Relaxed structures from a DFT study of O on Se's site beside O on Se's site across the layer in free-standing monolayer 2H-WSe2

They can include metastable forms and reference structures, such as a clean host or a free molecule. Learned potentials proposed many of the starting structures, and made any amorphous part.

A slab (O2Se70W36, charge +2), relaxed in r2SCAN+rVV10:
108
Lattice="19.7951 0 0 -9.8975 17.143 0 0 0 19" pbc="T T F"
Se 3.205 1.924 7.838
Se 6.572 1.906 7.836
Se 9.895 1.905 7.838
Se 13.231 1.914 7.833
Se 16.597 1.92 7.832
Se -1.617 4.676 7.839
Se 1.621 4.668 7.838
Se 4.926 4.747 7.832
Se 14.862 4.749 7.831
Se 8.242 4.764 7.834
Se 11.559 4.756 7.833
Se -3.281 7.588 7.833
Se -0.004 7.583 7.83
Se 3.288 7.593 7.836
Se 6.598 7.611 7.835
Se 9.895 7.616 7.835
Se 13.204 7.619 7.834
Se -4.955 10.471 7.837
Se -1.649 10.469 7.837
Se 1.656 10.461 7.837
Se 4.949 10.471 7.838
Se 8.25 10.487 7.833
Se 11.552 10.481 7.834
Se -3.304 13.335 7.837
Se -0.003 13.33 7.837
Se 3.311 13.343 7.834
Se -6.615 13.362 7.834
Se 6.625 13.356 7.833
Se 9.895 13.351 7.831
Se -4.98 16.202 7.831
Se -1.659 16.202 7.837
Se 1.665 16.194 7.834
Se 4.978 16.206 7.835
Se -8.304 16.259 7.839
Se 8.313 16.267 7.832
O -0.006 1.899 8.33
W 3.267 0.027 9.5
W 6.569 0 9.5
W 13.218 0.014 9.498
W 16.539 0.023 9.497
W 0.002 0.196 9.498
W 1.467 2.75 9.499
W -1.476 2.758 9.498
W 4.91 2.85 9.5
W 8.233 2.863 9.5
W 11.559 2.851 9.499
W 14.901 2.851 9.498
W 0.009 5.671 9.499
W 3.276 5.682 9.5
W 6.58 5.702 9.501
W 9.905 5.706 9.5
W 13.209 5.713 9.499
W 16.513 5.675 9.499
W 1.636 8.543 9.5
W -4.931 8.554 9.5
W -1.642 8.554 9.5
W 4.948 8.553 9.501
W 8.246 8.58 9.5
W 11.545 8.569 9.5
W -3.307 11.423 9.501
W 0.008 11.417 9.501
W 3.302 11.435 9.5
W 6.6 11.44 9.5
W 9.904 11.437 9.5
W -6.602 11.45 9.5
W -4.959 14.298 9.5
W -1.654 14.296 9.501
W 1.651 14.285 9.5
W 4.973 14.295 9.499
W 8.271 14.334 9.498
W 11.523 14.318 9.499
W 0.009 17.139 9.5
O -0.007 1.899 10.666
Se 3.203 1.924 11.161
Se 6.572 1.906 11.165
Se 9.896 1.905 11.162
Se 13.232 1.914 11.164
Se 16.597 1.92 11.163
Se -1.617 4.675 11.158
Se 1.62 4.667 11.161
Se 4.926 4.747 11.169
Se 14.862 4.747 11.166
Se 8.243 4.763 11.167
Se 11.56 4.755 11.166
Se -3.281 7.587 11.166
Se -0.004 7.582 11.17
Se 3.288 7.593 11.165
Se 6.598 7.611 11.167
Se 9.895 7.616 11.166
Se 13.204 7.618 11.166
Se -4.955 10.471 11.164
Se -1.649 10.468 11.164
Se 1.657 10.461 11.164
Se 4.949 10.472 11.162
Se 8.25 10.488 11.167
Se 11.551 10.481 11.166
Se -3.304 13.335 11.164
Se -0.002 13.33 11.164
Se 3.312 13.344 11.164
Se -6.616 13.362 11.167
Se 6.625 13.357 11.164
Se 9.894 13.352 11.167
Se -4.981 16.203 11.17
Se -1.658 16.202 11.164
Se 1.666 16.194 11.164
Se 4.979 16.206 11.161
Se -8.306 16.26 11.159
Se 8.312 16.268 11.163

A slab (O2Se70W36, charge +1, net moment 1 μB), relaxed in r2SCAN+rVV10:
108
Lattice="19.7951 0 0 -9.8975 17.143 0 0 0 19" pbc="T T F"
Se 3.203 1.922 7.838
Se 6.57 1.908 7.834
Se 9.899 1.905 7.838
Se 13.231 1.911 7.841
Se 16.594 1.92 7.845
Se -1.618 4.672 7.844
Se 1.617 4.67 7.84
Se 4.929 4.749 7.83
Se 14.864 4.748 7.838
Se 8.243 4.761 7.832
Se 11.558 4.757 7.836
Se -3.284 7.587 7.837
Se -0.002 7.583 7.831
Se 3.287 7.591 7.834
Se 6.596 7.614 7.832
Se 9.897 7.617 7.834
Se 13.203 7.615 7.836
Se -4.953 10.472 7.837
Se -1.65 10.466 7.836
Se 1.654 10.464 7.836
Se 4.951 10.474 7.837
Se 8.249 10.486 7.835
Se 11.549 10.482 7.835
Se -3.307 13.337 7.836
Se 0 13.332 7.836
Se 3.311 13.342 7.839
Se -6.618 13.36 7.836
Se 6.622 13.359 7.84
Se 9.895 13.353 7.836
Se -4.98 16.204 7.831
Se -1.658 16.199 7.835
Se 1.665 16.196 7.839
Se 4.979 16.207 7.842
Se -8.309 16.262 7.843
Se 8.309 16.266 7.845
O -0.004 1.9 8.335
W 3.265 0.024 9.499
W 6.573 0.003 9.497
W 9.901 -0.001 9.5
W 13.219 0.009 9.505
W 16.535 0.023 9.507
W 0.001 0.199 9.505
W -1.474 2.756 9.505
W 1.471 2.753 9.5
W 4.906 2.853 9.497
W 8.234 2.859 9.497
W 11.561 2.854 9.502
W 14.897 2.853 9.506
W 0.004 5.672 9.501
W 3.277 5.677 9.497
W 6.584 5.706 9.496
W 9.901 5.708 9.498
W 13.209 5.71 9.502
W 16.516 5.675 9.503
W 1.64 8.547 9.498
W -4.936 8.557 9.5
W -1.641 8.551 9.499
W 4.943 8.556 9.497
W 8.246 8.576 9.498
W 11.547 8.571 9.499
W -6.602 11.446 9.499
W -3.304 11.425 9.498
W 0.004 11.42 9.498
W 3.302 11.431 9.499
W 6.602 11.442 9.501
W 9.9 11.439 9.501
W -4.962 14.299 9.498
W -1.653 14.292 9.498
W 1.653 14.288 9.501
W 4.969 14.298 9.504
W 8.271 14.329 9.504
W 11.524 14.322 9.502
O -0.001 1.902 10.671
Se 3.206 1.923 11.159
Se 6.57 1.908 11.16
Se 9.895 1.906 11.161
Se 13.228 1.912 11.168
Se 16.594 1.922 11.169
Se -1.616 4.675 11.162
Se 1.621 4.671 11.159
Se 4.93 4.749 11.163
Se 8.241 4.761 11.162
Se 11.555 4.758 11.166
Se 14.863 4.751 11.17
Se -3.284 7.59 11.164
Se -0.001 7.585 11.167
Se 3.288 7.591 11.16
Se 6.595 7.613 11.161
Se 9.896 7.617 11.162
Se 13.202 7.618 11.165
Se -4.952 10.473 11.161
Se -1.65 10.467 11.16
Se 1.653 10.463 11.16
Se 4.95 10.471 11.16
Se 8.249 10.484 11.164
Se 11.55 10.482 11.164
Se -3.306 13.337 11.16
Se -0.002 13.331 11.161
Se 3.308 13.339 11.164
Se -6.616 13.36 11.164
Se 6.621 13.356 11.167
Se 9.898 13.351 11.169
Se -4.978 16.204 11.165
Se -1.66 16.199 11.161
Se 1.66 16.195 11.165
Se 4.977 16.205 11.17
Se -8.305 16.262 11.161
Se 8.312 16.265 11.168

A slab (O2Se70W36), relaxed in r2SCAN+rVV10:
108
Lattice="19.7951 0 0 -9.8975 17.143 0 0 0 19" pbc="T T F"
Se 3.206 1.92 7.839
Se 6.568 1.909 7.836
Se 9.899 1.907 7.838
Se 13.23 1.908 7.841
Se 16.59 1.92 7.844
Se -1.617 4.671 7.842
Se 1.617 4.672 7.839
Se 4.932 4.751 7.831
Se 8.243 4.758 7.835
Se 11.555 4.758 7.837
Se 14.864 4.751 7.836
Se -3.287 7.588 7.838
Se 0 7.586 7.833
Se 3.288 7.589 7.835
Se 6.594 7.616 7.834
Se 9.899 7.619 7.836
Se 13.203 7.614 7.837
Se -4.951 10.474 7.838
Se -1.65 10.464 7.837
Se 1.651 10.465 7.837
Se 4.952 10.476 7.838
Se 8.249 10.484 7.837
Se 11.547 10.483 7.837
Se -3.309 13.338 7.837
Se 0.002 13.333 7.837
Se 3.311 13.339 7.84
Se -6.618 13.358 7.838
Se 6.619 13.359 7.841
Se 9.897 13.353 7.836
Se -4.977 16.206 7.833
Se -1.658 16.196 7.838
Se 1.661 16.197 7.84
Se 4.978 16.207 7.838
Se -8.31 16.263 7.842
Se 8.309 16.263 7.845
O 0 1.904 8.333
W 3.264 0.02 9.499
W 6.577 0.005 9.498
W 9.898 0.003 9.5
W 13.219 0.005 9.503
W 16.532 0.02 9.504
W 0.001 0.202 9.502
W -1.473 2.755 9.502
W 1.475 2.755 9.498
W 4.904 2.857 9.497
W 8.235 2.854 9.498
W 11.562 2.855 9.501
W 14.893 2.857 9.503
W -3.276 5.674 9.501
W 0.001 5.672 9.498
W 3.277 5.674 9.497
W 6.588 5.708 9.497
W 9.898 5.711 9.499
W 13.208 5.707 9.501
W -1.643 8.549 9.498
W 1.644 8.549 9.497
W -4.939 8.56 9.499
W 4.94 8.56 9.497
W 8.246 8.572 9.498
W 11.55 8.572 9.499
W -6.603 11.441 9.499
W -3.301 11.427 9.498
W 0.001 11.423 9.498
W 3.302 11.427 9.499
W 6.604 11.442 9.5
W 9.898 11.441 9.5
W -8.27 14.325 9.501
W -4.964 14.302 9.499
W -1.654 14.288 9.498
W 1.655 14.288 9.5
W 4.966 14.302 9.503
W 8.272 14.325 9.503
O 0.002 1.905 10.668
Se 3.207 1.922 11.157
Se 6.567 1.909 11.159
Se 9.897 1.907 11.161
Se 13.228 1.909 11.164
Se 16.591 1.922 11.162
Se -1.616 4.673 11.159
Se 1.619 4.672 11.156
Se 4.932 4.752 11.162
Se 8.242 4.759 11.161
Se 11.553 4.759 11.163
Se 14.864 4.753 11.167
Se -3.286 7.59 11.161
Se 0.001 7.587 11.163
Se 3.288 7.589 11.158
Se 6.593 7.614 11.16
Se 9.898 7.619 11.162
Se 13.203 7.615 11.163
Se -4.95 10.475 11.16
Se -1.65 10.465 11.159
Se 1.65 10.464 11.159
Se 4.951 10.473 11.16
Se 8.249 10.482 11.163
Se 11.548 10.482 11.163
Se -3.308 13.338 11.159
Se 0 13.332 11.161
Se 3.309 13.337 11.162
Se -6.616 13.358 11.161
Se 6.619 13.357 11.164
Se 9.899 13.352 11.167
Se -4.976 16.207 11.164
Se -1.659 16.196 11.159
Se 1.658 16.196 11.162
Se 4.977 16.206 11.169
Se -8.307 16.263 11.159
Se 8.311 16.263 11.162

A slab (O2Se70W36), relaxed in HSE06:
108
Lattice="19.7233 0 0 -9.8616 17.0809 0 0 0 19" pbc="T T F"
Se 3.197 1.912 7.844
Se 6.545 1.902 7.84
Se 9.863 1.901 7.843
Se 13.181 1.902 7.846
Se 16.527 1.915 7.85
Se -1.613 4.657 7.847
Se 1.612 4.657 7.843
Se 4.915 4.735 7.835
Se 8.213 4.742 7.839
Se 11.512 4.741 7.841
Se 14.808 4.735 7.84
Se -3.276 7.562 7.842
Se -0.001 7.56 7.836
Se 3.276 7.563 7.84
Se 6.57 7.588 7.838
Se 9.862 7.592 7.84
Se 13.154 7.587 7.841
Se -4.934 10.436 7.842
Se -1.645 10.427 7.841
Se 1.645 10.428 7.841
Se 4.934 10.438 7.842
Se 8.219 10.446 7.841
Se 11.504 10.445 7.841
Se -6.595 13.309 7.842
Se -3.297 13.29 7.841
Se 0.001 13.286 7.841
Se 3.298 13.291 7.844
Se 6.594 13.31 7.845
Se 9.861 13.304 7.84
Se -4.958 16.146 7.837
Se -1.652 16.138 7.842
Se 1.654 16.138 7.844
Se 4.958 16.148 7.842
Se -8.279 16.202 7.847
Se 8.278 16.202 7.85
O -0.003 1.897 8.344
W 3.254 0.019 9.5
W 6.553 0.005 9.498
W 9.862 0.003 9.5
W 13.171 0.005 9.503
W 16.47 0.02 9.504
W 0 0.2 9.504
W -1.47 2.747 9.504
W 1.472 2.746 9.498
W 4.887 2.849 9.497
W 8.205 2.845 9.498
W 11.519 2.845 9.501
W 14.837 2.849 9.503
W 0 5.654 9.499
W 3.267 5.654 9.497
W 6.564 5.687 9.497
W 9.862 5.691 9.499
W 13.159 5.687 9.501
W 16.457 5.654 9.501
W -4.922 8.529 9.5
W -1.637 8.519 9.498
W 1.638 8.519 9.497
W 4.922 8.529 9.497
W 8.216 8.541 9.499
W 11.507 8.541 9.5
W -6.58 11.4 9.5
W -3.29 11.385 9.498
W 0 11.381 9.498
W 3.29 11.385 9.499
W 6.579 11.4 9.501
W 9.862 11.399 9.501
W -4.946 14.25 9.499
W -1.649 14.237 9.499
W 1.649 14.237 9.501
W 4.947 14.25 9.503
W 8.243 14.271 9.503
W 11.481 14.271 9.501
O 0.003 1.9 10.661
Se 3.198 1.915 11.153
Se 6.544 1.903 11.155
Se 9.861 1.901 11.157
Se 13.179 1.903 11.16
Se 16.527 1.915 11.159
Se -1.612 4.659 11.156
Se 1.614 4.657 11.152
Se 4.915 4.735 11.159
Se 8.211 4.742 11.157
Se 11.51 4.742 11.16
Se 14.808 4.737 11.164
Se -3.275 7.564 11.157
Se 0.001 7.561 11.16
Se 3.276 7.562 11.154
Se 6.568 7.587 11.157
Se 9.861 7.591 11.158
Se 13.154 7.588 11.159
Se -4.933 10.437 11.156
Se -1.644 10.427 11.155
Se 1.644 10.426 11.155
Se 4.933 10.435 11.156
Se 8.218 10.443 11.159
Se 11.505 10.444 11.159
Se -6.593 13.309 11.157
Se -3.297 13.289 11.156
Se -0.001 13.284 11.157
Se 3.296 13.289 11.158
Se 6.594 13.308 11.16
Se 9.862 13.302 11.164
Se -4.956 16.147 11.161
Se -1.653 16.138 11.156
Se 1.652 16.137 11.158
Se 4.957 16.147 11.165
Se -8.276 16.202 11.156
Se 8.278 16.202 11.159

A slab (O2Se70W36, charge -1, net moment 1 μB), relaxed in r2SCAN+rVV10:
108
Lattice="19.7951 0 0 -9.8975 17.143 0 0 0 19" pbc="T T F"
Se 3.21 1.922 7.846
Se 6.57 1.907 7.836
Se 9.899 1.906 7.844
Se 13.228 1.907 7.841
Se 16.586 1.92 7.848
Se -1.618 4.668 7.845
Se 1.621 4.671 7.846
Se 14.863 4.749 7.842
Se 4.935 4.752 7.834
Se 8.245 4.758 7.839
Se 11.554 4.758 7.841
Se -3.287 7.589 7.84
Se 0 7.583 7.838
Se 3.288 7.591 7.836
Se 6.594 7.616 7.838
Se 9.899 7.619 7.837
Se 13.204 7.615 7.841
Se -4.951 10.474 7.84
Se -1.649 10.463 7.841
Se 1.65 10.465 7.84
Se 4.951 10.475 7.842
Se 8.249 10.483 7.841
Se 11.548 10.483 7.841
Se -3.309 13.338 7.841
Se 0.001 13.332 7.838
Se 3.31 13.338 7.843
Se -6.617 13.357 7.84
Se 6.617 13.358 7.841
Se 9.897 13.354 7.843
Se -4.977 16.206 7.838
Se -1.658 16.195 7.841
Se 1.66 16.196 7.843
Se 4.975 16.205 7.841
Se -8.312 16.264 7.845
Se 8.307 16.262 7.847
O -0.002 1.902 8.332
W 3.262 0.018 9.5
W 6.579 0.007 9.499
W 9.896 -0.001 9.5
W 13.218 0.007 9.503
W 16.529 0.017 9.504
W -0.001 0.204 9.503
W -1.473 2.751 9.503
W 1.469 2.75 9.499
W 4.914 2.859 9.498
W 8.23 2.853 9.499
W 11.565 2.853 9.502
W 14.887 2.852 9.503
W -3.274 5.678 9.501
W -0.001 5.668 9.5
W 3.284 5.68 9.498
W 6.588 5.707 9.498
W 9.898 5.714 9.5
W 13.207 5.708 9.501
W -1.645 8.548 9.499
W 1.647 8.549 9.498
W -4.937 8.562 9.5
W 4.938 8.558 9.498
W 8.249 8.571 9.499
W 11.548 8.571 9.5
W -6.6 11.442 9.5
W -3.302 11.425 9.499
W 0.001 11.425 9.499
W 3.299 11.425 9.5
W 6.603 11.445 9.501
W 9.898 11.438 9.501
W -8.265 14.328 9.502
W -4.966 14.3 9.5
W -1.651 14.286 9.499
W 1.651 14.286 9.501
W 4.967 14.3 9.503
W 8.264 14.326 9.503
O 0 1.904 10.67
Se 3.211 1.923 11.152
Se 6.569 1.907 11.161
Se 9.896 1.906 11.157
Se 13.226 1.908 11.165
Se 16.586 1.921 11.159
Se -1.617 4.67 11.157
Se 1.622 4.671 11.152
Se 4.935 4.752 11.162
Se 8.243 4.758 11.159
Se 11.552 4.759 11.161
Se 14.863 4.751 11.163
Se -3.287 7.591 11.161
Se 0.001 7.584 11.16
Se 3.288 7.59 11.16
Se 6.593 7.615 11.158
Se 9.898 7.618 11.162
Se 13.204 7.616 11.16
Se -4.95 10.474 11.159
Se -1.649 10.464 11.157
Se 1.649 10.463 11.158
Se 4.95 10.473 11.157
Se 8.248 10.481 11.16
Se 11.549 10.483 11.16
Se -3.308 13.338 11.157
Se -0.001 13.331 11.161
Se 3.308 13.336 11.159
Se -6.616 13.357 11.161
Se 6.617 13.357 11.164
Se 9.898 13.353 11.161
Se -4.976 16.206 11.161
Se -1.659 16.194 11.158
Se 1.658 16.195 11.16
Se 4.974 16.204 11.166
Se -8.309 16.264 11.158
Se 8.309 16.261 11.16

A slab (O2Se70W36, charge -2), relaxed in r2SCAN+rVV10:
108
Lattice="19.7951 0 0 -9.8975 17.143 0 0 0 19" pbc="T T F"
Se 3.214 1.924 7.848
Se 6.573 1.908 7.834
Se 9.902 1.908 7.847
Se 13.231 1.908 7.834
Se 16.59 1.925 7.849
Se -1.618 4.674 7.849
Se 1.626 4.673 7.848
Se 4.936 4.752 7.844
Se 8.248 4.758 7.844
Se 11.556 4.758 7.844
Se 14.867 4.752 7.843
Se -3.282 7.592 7.834
Se 0.005 7.587 7.841
Se 3.291 7.592 7.834
Se 6.597 7.618 7.844
Se 9.902 7.619 7.834
Se 13.207 7.618 7.843
Se -4.947 10.475 7.847
Se -1.644 10.465 7.845
Se 1.653 10.465 7.845
Se 4.956 10.475 7.846
Se 8.251 10.483 7.844
Se 11.553 10.482 7.844
Se -3.304 13.341 7.845
Se 0.005 13.334 7.835
Se 3.313 13.341 7.845
Se -6.611 13.358 7.834
Se 6.62 13.358 7.834
Se 9.902 13.354 7.844
Se -4.972 16.207 7.841
Se -1.656 16.196 7.845
Se 1.665 16.196 7.845
Se 4.981 16.207 7.842
Se -8.305 16.259 7.848
Se 8.315 16.26 7.849
O 0.005 1.904 8.328
W 3.268 0.021 9.5
W 6.581 0.016 9.5
W 9.902 0.001 9.5
W 13.222 0.017 9.5
W 16.537 0.021 9.5
W 0.006 0.212 9.5
W 1.471 2.75 9.5
W -1.46 2.75 9.5
W 4.922 2.849 9.5
W 8.228 2.848 9.5
W 11.576 2.849 9.5
W 14.88 2.851 9.5
W -3.274 5.692 9.5
W 0.005 5.673 9.5
W 3.281 5.692 9.5
W 6.593 5.709 9.5
W 9.903 5.723 9.5
W 13.211 5.709 9.5
W -1.648 8.545 9.5
W 1.657 8.545 9.5
W -4.924 8.555 9.5
W 4.933 8.556 9.5
W 8.26 8.567 9.5
W 11.544 8.567 9.5
W -3.295 11.428 9.5
W 0.005 11.434 9.5
W 3.305 11.428 9.5
W 9.902 11.44 9.5
W -6.598 11.455 9.5
W 6.606 11.454 9.5
W -8.252 14.317 9.5
W -4.969 14.297 9.5
W -1.64 14.283 9.5
W 1.65 14.283 9.5
W 4.978 14.296 9.5
W 8.261 14.317 9.5
O 0.005 1.904 10.673
Se 3.214 1.924 11.152
Se 6.573 1.908 11.166
Se 9.902 1.908 11.153
Se 13.23 1.908 11.166
Se 16.59 1.925 11.151
Se -1.618 4.674 11.151
Se 1.626 4.673 11.152
Se 4.936 4.752 11.156
Se 8.248 4.758 11.156
Se 11.556 4.758 11.156
Se 14.867 4.753 11.157
Se -3.282 7.593 11.166
Se 0.005 7.587 11.158
Se 3.291 7.592 11.166
Se 6.597 7.618 11.156
Se 9.902 7.619 11.166
Se 13.207 7.618 11.156
Se -4.947 10.475 11.153
Se -1.644 10.465 11.154
Se 1.653 10.465 11.155
Se 4.956 10.475 11.154
Se 8.251 10.483 11.156
Se 11.553 10.482 11.156
Se -3.304 13.341 11.154
Se 0.004 13.334 11.165
Se 3.313 13.34 11.155
Se -6.611 13.358 11.166
Se 6.62 13.358 11.166
Se 9.902 13.353 11.156
Se -4.971 16.207 11.159
Se -1.656 16.196 11.154
Se 1.665 16.195 11.155
Se 4.981 16.207 11.158
Se -8.305 16.259 11.152
Se 8.315 16.26 11.152

A slab (O2Se70W36, charge -2, net moment 2 μB), relaxed in r2SCAN+rVV10:
108
Lattice="19.7951 0 0 -9.8975 17.143 0 0 0 19" pbc="T T F"
Se 3.209 1.926 7.849
Se 6.569 1.908 7.835
Se 9.898 1.909 7.846
Se 13.227 1.908 7.833
Se 16.587 1.926 7.848
Se -1.621 4.675 7.849
Se 1.622 4.675 7.849
Se 4.932 4.753 7.844
Se 8.244 4.759 7.844
Se 11.552 4.759 7.844
Se 14.864 4.754 7.843
Se -3.286 7.594 7.835
Se 0 7.587 7.842
Se 3.287 7.593 7.835
Se 6.593 7.618 7.844
Se 9.898 7.62 7.834
Se 13.203 7.619 7.844
Se -4.951 10.476 7.847
Se -1.648 10.465 7.846
Se 1.649 10.465 7.846
Se 4.952 10.476 7.847
Se 8.247 10.483 7.844
Se 11.549 10.483 7.844
Se -3.308 13.341 7.846
Se 0 13.334 7.836
Se 3.309 13.341 7.845
Se -6.615 13.359 7.834
Se 6.616 13.359 7.833
Se 9.898 13.355 7.844
Se -4.976 16.208 7.842
Se -1.66 16.196 7.846
Se 1.661 16.196 7.845
Se 4.977 16.207 7.841
Se -8.31 16.26 7.849
Se 8.311 16.26 7.848
O -0.001 1.905 8.328
W 3.263 0.022 9.501
W 6.577 0.016 9.501
W 9.898 0.002 9.5
W 13.219 0.017 9.499
W 16.532 0.022 9.499
W 0 0.214 9.5
W -1.465 2.752 9.5
W 1.466 2.752 9.5
W 8.225 2.849 9.5
W 11.572 2.849 9.5
W 4.918 2.85 9.501
W 14.877 2.85 9.499
W -3.276 5.693 9.5
W 0.001 5.673 9.501
W 3.278 5.692 9.501
W 6.588 5.709 9.501
W 9.898 5.724 9.5
W 13.207 5.71 9.5
W -1.652 8.546 9.501
W 1.653 8.546 9.501
W -4.929 8.556 9.501
W 4.93 8.556 9.501
W 8.256 8.568 9.5
W 11.54 8.568 9.5
W -3.3 11.429 9.501
W 0.001 11.434 9.501
W 3.301 11.429 9.5
W 9.898 11.441 9.5
W -6.602 11.455 9.501
W 6.603 11.455 9.5
W -8.256 14.318 9.5
W -4.972 14.297 9.501
W -1.645 14.285 9.501
W 1.646 14.285 9.5
W 4.974 14.297 9.5
W 8.257 14.318 9.5
O 0.001 1.907 10.673
Se 3.209 1.926 11.152
Se 6.569 1.908 11.167
Se 9.898 1.909 11.154
Se 13.227 1.908 11.166
Se 16.586 1.925 11.151
Se -1.621 4.674 11.152
Se 1.622 4.674 11.152
Se 4.932 4.753 11.158
Se 8.244 4.759 11.156
Se 11.552 4.758 11.156
Se 14.864 4.753 11.156
Se -3.286 7.593 11.167
Se 0 7.587 11.16
Se 3.287 7.593 11.167
Se 6.593 7.619 11.157
Se 9.898 7.62 11.167
Se 13.203 7.618 11.157
Se -4.951 10.476 11.155
Se -1.648 10.465 11.156
Se 1.649 10.465 11.156
Se 4.952 10.476 11.154
Se 8.247 10.484 11.156
Se 11.549 10.483 11.157
Se -3.308 13.342 11.156
Se 0.001 13.335 11.165
Se 3.31 13.342 11.155
Se -6.615 13.359 11.167
Se 6.616 13.359 11.166
Se 9.898 13.355 11.157
Se -4.977 16.208 11.159
Se -1.66 16.197 11.155
Se 1.661 16.197 11.155
Se 4.977 16.208 11.158
Se -8.31 16.26 11.152
Se 8.311 16.26 11.151

A slab (O2Se70W36, charge -2), relaxed in r2SCAN+rVV10:
108
Lattice="19.7951 0 0 -9.8975 17.143 0 0 0 19" pbc="T T F"
Se 3.208 1.924 7.848
Se 6.568 1.906 7.834
Se 9.897 1.907 7.846
Se 13.226 1.906 7.834
Se 16.585 1.923 7.848
Se -1.622 4.672 7.848
Se 1.621 4.673 7.849
Se 4.931 4.751 7.842
Se 8.243 4.757 7.844
Se 11.551 4.756 7.844
Se 14.863 4.751 7.844
Se -3.287 7.591 7.834
Se -0.001 7.586 7.841
Se 3.286 7.591 7.834
Se 6.592 7.617 7.844
Se 9.897 7.618 7.834
Se 13.202 7.617 7.844
Se -4.952 10.474 7.845
Se -1.649 10.464 7.845
Se 1.648 10.464 7.845
Se 4.951 10.474 7.847
Se 8.246 10.481 7.844
Se 11.548 10.482 7.844
Se -3.31 13.34 7.845
Se -0.001 13.333 7.835
Se 3.308 13.339 7.845
Se -6.616 13.357 7.834
Se 6.615 13.357 7.834
Se 9.897 13.352 7.843
Se -4.978 16.206 7.841
Se -1.661 16.194 7.845
Se 1.66 16.195 7.846
Se 4.975 16.205 7.841
Se -8.312 16.259 7.848
Se 8.309 16.258 7.848
O -0.001 1.903 8.328
W 3.261 0.02 9.5
W 6.576 0.015 9.5
W 9.896 0 9.5
W 13.218 0.015 9.5
W 16.53 0.019 9.5
W -0.001 0.211 9.5
W -1.466 2.75 9.5
W 1.465 2.75 9.5
W 4.917 2.85 9.5
W 8.223 2.847 9.5
W 11.57 2.847 9.5
W 14.877 2.848 9.5
W -3.277 5.69 9.5
W -0.001 5.671 9.5
W 3.277 5.69 9.5
W 6.588 5.708 9.5
W 9.897 5.721 9.5
W 13.205 5.708 9.5
W -1.653 8.544 9.5
W 1.652 8.545 9.5
W -4.929 8.555 9.5
W 4.928 8.554 9.5
W 8.255 8.567 9.5
W 11.539 8.566 9.5
W -3.302 11.427 9.5
W 0 11.433 9.5
W 3.299 11.427 9.5
W 9.896 11.438 9.5
W -6.602 11.453 9.5
W 6.602 11.453 9.5
W -8.258 14.317 9.5
W -4.974 14.296 9.5
W -1.646 14.282 9.5
W 1.644 14.282 9.5
W 4.972 14.296 9.5
W 8.256 14.316 9.5
O -0.001 1.904 10.672
Se 3.208 1.924 11.151
Se 6.568 1.906 11.166
Se 9.896 1.907 11.153
Se 13.225 1.906 11.166
Se 16.585 1.923 11.152
Se -1.622 4.672 11.152
Se 1.621 4.673 11.151
Se 4.931 4.751 11.157
Se 8.243 4.757 11.156
Se 11.551 4.757 11.156
Se 14.863 4.751 11.156
Se -3.287 7.591 11.165
Se -0.001 7.586 11.158
Se 3.286 7.591 11.166
Se 6.592 7.617 11.156
Se 9.897 7.618 11.166
Se 13.202 7.617 11.156
Se -4.952 10.474 11.154
Se -1.649 10.464 11.154
Se 1.647 10.464 11.155
Se 4.951 10.474 11.153
Se 8.246 10.481 11.156
Se 11.548 10.481 11.156
Se -3.31 13.34 11.154
Se -0.001 13.332 11.165
Se 3.308 13.339 11.155
Se -6.616 13.357 11.165
Se 6.615 13.357 11.166
Se 9.897 13.352 11.157
Se -4.978 16.206 11.158
Se -1.661 16.194 11.155
Se 1.659 16.195 11.154
Se 4.975 16.205 11.159
Se -8.312 16.259 11.152
Se 8.309 16.258 11.152
